Relaxed structures from a DFT study of Si substituting for W at the coincidence interface of tetragonal WSi2(110) with Ta-terminated WC-type TaN(0001)

They can include metastable forms and reference structures, such as a clean host or a free molecule. Learned potentials proposed many of the starting structures, and made any amorphous part.

A slab (N27Si49Ta36W23), relaxed in r2SCAN with the first 30 atoms held:
135
Lattice="9.0291 0 0 4.4596 7.8509 0 0 0 35.37" pbc="T T F"
N 3.087 0.066 13.647
N 4.555 2.67 13.633
N 7.56 2.696 13.634
N 5.983 5.327 13.565
N 9.033 5.284 13.633
N 0.057 0.073 13.676
N 6.062 0.069 13.683
N 1.55 2.692 13.656
N 3.017 5.288 13.671
Ta 4.52 4.399 15.024
Ta 7.423 4.5 14.988
Ta 6.052 7.072 15.049
Ta 6.108 1.781 15.085
Ta 9.1 1.89 15.107
Ta 10.508 4.349 15.133
Ta 9.045 6.99 15.101
Ta 3.102 1.817 15.178
Ta 12.052 7.009 15.187
Si 5.632 5.585 17.247
Si 7.836 1.638 17.416
Si 10.167 2.918 17.395
Si 5.564 3.06 17.352
Si 10.132 5.704 17.4
Si 7.736 6.951 17.38
W 1.064 0.369 17.514
W 5.571 0.404 17.495
W 7.966 4.25 17.503
W 3.317 4.338 17.486
Si 3.318 1.665 17.698
Si 12.384 6.914 17.69
Ta 3.048 1.815 6.507
Ta 6.058 1.813 6.505
Ta 9.068 1.814 6.508
Ta 4.533 4.432 6.502
Ta 7.545 4.431 6.5
Ta 10.555 4.432 6.508
Ta 9.032 7.049 6.506
Ta 12.04 7.049 6.509
Ta 6.021 7.05 6.503
N 0.047 0.07 7.974
N 3.06 0.07 7.971
N 6.07 0.068 7.974
N 1.536 2.686 7.975
N 4.545 2.684 7.97
N 7.556 2.684 7.97
N 3.02 5.305 7.973
N 6.031 5.304 7.964
N 9.044 5.304 7.97
Ta 7.543 4.43 9.348
Ta 3.046 1.813 9.363
Ta 6.056 1.812 9.359
Ta 9.066 1.813 9.363
Ta 4.531 4.43 9.351
Ta 10.552 4.43 9.363
Ta 6.019 7.049 9.354
Ta 9.03 7.048 9.361
Ta 12.037 7.048 9.368
N 0.042 0.069 10.807
N 3.062 0.074 10.802
N 6.072 0.066 10.808
N 1.539 2.683 10.812
N 4.541 2.679 10.798
N 7.557 2.681 10.795
N 3.016 5.309 10.805
N 6.028 5.305 10.781
N 9.045 5.303 10.796
Ta 3.053 1.81 12.245
Ta 6.063 1.812 12.227
Ta 9.066 1.811 12.241
Ta 4.524 4.433 12.204
Ta 7.535 4.431 12.198
Ta 10.55 4.431 12.242
Ta 9.032 7.042 12.232
Ta 6.014 7.054 12.212
Ta 12.038 7.049 12.255
Si 6.73 1.04 19.733
Si 2.21 3.661 19.732
Si 6.738 3.659 19.699
Si 4.468 4.963 19.721
Si 8.975 4.958 19.726
W 6.713 6.264 19.743
Si 8.947 7.577 19.737
Si 2.203 1.021 19.797
W 8.994 2.334 19.76
W 4.484 2.36 19.754
W 11.208 6.27 19.766
Si 4.458 7.582 19.798
W 1.106 0.376 22.038
W 5.614 0.383 22.018
Si 3.365 1.699 22.025
Si 7.872 1.699 22.003
Si 5.6 3 22.027
Si 10.104 2.997 22.005
W 3.338 4.31 22.015
W 7.848 4.31 22.019
Si 5.596 5.616 22.015
Si 10.098 5.619 22.033
Si 7.819 6.912 22.01
Si 12.332 6.917 22.03
Si 2.226 1.031 24.299
Si 6.73 1.028 24.272
W 4.477 2.345 24.289
W 8.992 2.344 24.276
Si 2.224 3.661 24.272
Si 6.731 3.658 24.294
Si 4.451 4.956 24.293
Si 8.964 4.958 24.294
W 6.707 6.269 24.307
W 11.22 6.268 24.292
Si 4.445 7.578 24.301
Si 8.962 7.582 24.293
W 5.639 0.392 26.536
Si 7.86 1.686 26.494
Si 10.122 3.003 26.494
W 3.315 4.295 26.537
W 1.093 0.401 26.57
Si 3.368 1.687 26.588
Si 5.587 3.001 26.587
W 7.86 4.287 26.569
Si 5.583 5.615 26.572
Si 10.101 5.628 26.587
Si 7.83 6.923 26.573
Si 12.34 6.91 26.589
Si 8.994 2.339 28.634
W 4.478 2.343 28.721
W 6.707 6.269 28.687
W 11.221 6.268 28.721
Si 2.288 0.917 28.912
Si 6.644 0.976 28.883
Si 2.311 3.709 28.884
Si 6.669 3.769 28.912
Si 4.434 4.945 28.882
Si 8.899 5.068 28.912
Si 4.515 7.469 28.913
Si 8.981 7.592 28.882

A slab (N27Si48Ta36W24), relaxed in r2SCAN with the first 30 atoms held:
135
Lattice="9.0291 0 0 4.4596 7.8509 0 0 0 35.37" pbc="T T F"
N 3.087 0.066 13.647
N 4.555 2.67 13.633
N 7.56 2.696 13.634
N 5.983 5.327 13.565
N 9.033 5.284 13.633
N 0.057 0.073 13.676
N 6.062 0.069 13.683
N 1.55 2.692 13.656
N 3.017 5.288 13.671
Ta 4.52 4.399 15.024
Ta 7.423 4.5 14.988
Ta 6.052 7.072 15.049
Ta 6.108 1.781 15.085
Ta 9.1 1.89 15.107
Ta 10.508 4.349 15.133
Ta 9.045 6.99 15.101
Ta 3.102 1.817 15.178
Ta 12.052 7.009 15.187
Si 5.632 5.585 17.247
Si 7.836 1.638 17.416
Si 10.167 2.918 17.395
Si 5.564 3.06 17.352
Si 10.132 5.704 17.4
Si 7.736 6.951 17.38
W 1.064 0.369 17.514
W 5.571 0.404 17.495
W 7.966 4.25 17.503
W 3.317 4.338 17.486
Si 3.318 1.665 17.698
Si 12.384 6.914 17.69
Ta 3.048 1.815 6.507
Ta 6.058 1.813 6.505
Ta 9.068 1.814 6.508
Ta 4.533 4.432 6.502
Ta 7.545 4.431 6.5
Ta 10.555 4.432 6.508
Ta 9.032 7.049 6.506
Ta 12.04 7.049 6.509
Ta 6.021 7.05 6.503
N 0.047 0.07 7.974
N 3.06 0.07 7.971
N 6.07 0.068 7.974
N 1.536 2.686 7.975
N 4.545 2.684 7.97
N 7.556 2.684 7.969
N 3.02 5.305 7.973
N 6.031 5.304 7.964
N 9.044 5.304 7.97
Ta 7.542 4.43 9.348
Ta 3.046 1.812 9.363
Ta 6.055 1.812 9.359
Ta 9.066 1.813 9.363
Ta 4.53 4.43 9.351
Ta 10.552 4.43 9.363
Ta 6.018 7.049 9.354
Ta 9.03 7.048 9.361
Ta 12.037 7.048 9.367
N 0.042 0.069 10.807
N 3.061 0.074 10.801
N 6.072 0.065 10.808
N 1.539 2.682 10.812
N 4.541 2.679 10.798
N 7.556 2.681 10.795
N 3.016 5.309 10.805
N 6.028 5.305 10.781
N 9.045 5.303 10.796
Ta 3.053 1.81 12.245
Ta 6.062 1.812 12.227
Ta 9.066 1.811 12.241
Ta 4.524 4.433 12.204
Ta 7.535 4.431 12.198
Ta 10.55 4.431 12.241
Ta 9.032 7.042 12.232
Ta 6.013 7.054 12.212
Ta 12.038 7.048 12.255
Si 6.732 1.042 19.737
W 4.485 2.361 19.749
Si 2.208 3.66 19.737
Si 6.738 3.659 19.701
Si 4.467 4.963 19.725
Si 8.976 4.958 19.728
W 6.712 6.264 19.737
Si 8.947 7.578 19.74
Si 2.204 1.023 19.799
W 8.994 2.334 19.753
W 11.207 6.27 19.761
Si 4.456 7.582 19.799
W 1.104 0.379 22.029
W 5.614 0.384 22.013
Si 3.363 1.7 22.027
Si 7.871 1.699 22.014
Si 5.601 3 22.029
Si 10.104 2.998 22.017
W 3.336 4.311 22.01
W 7.849 4.308 22.009
Si 5.594 5.615 22.016
Si 10.097 5.617 22.036
Si 7.821 6.914 22.011
Si 12.333 6.919 22.032
Si 2.225 1.035 24.301
Si 6.738 1.035 24.294
W 4.476 2.346 24.278
W 8.991 2.345 24.276
Si 2.214 3.656 24.295
Si 6.73 3.656 24.295
Si 4.454 4.96 24.293
Si 8.966 4.958 24.296
W 6.706 6.27 24.277
W 11.219 6.27 24.281
Si 4.442 7.58 24.303
Si 8.957 7.581 24.294
W 1.103 0.383 26.531
W 5.618 0.382 26.53
W 3.334 4.308 26.53
W 7.848 4.308 26.53
Si 3.36 1.696 26.585
Si 7.874 1.696 26.583
Si 5.593 2.995 26.583
Si 10.107 2.995 26.583
Si 5.59 5.621 26.583
Si 10.103 5.62 26.584
Si 7.822 6.92 26.584
Si 12.336 6.92 26.585
W 4.476 2.345 28.712
W 8.99 2.345 28.712
W 6.705 6.271 28.712
W 11.22 6.27 28.712
Si 2.191 1.016 28.871
Si 6.705 1.015 28.868
Si 2.246 3.675 28.868
Si 6.761 3.675 28.87
Si 4.421 4.941 28.869
Si 8.935 4.941 28.87
Si 4.476 7.601 28.87
Si 8.991 7.601 28.869
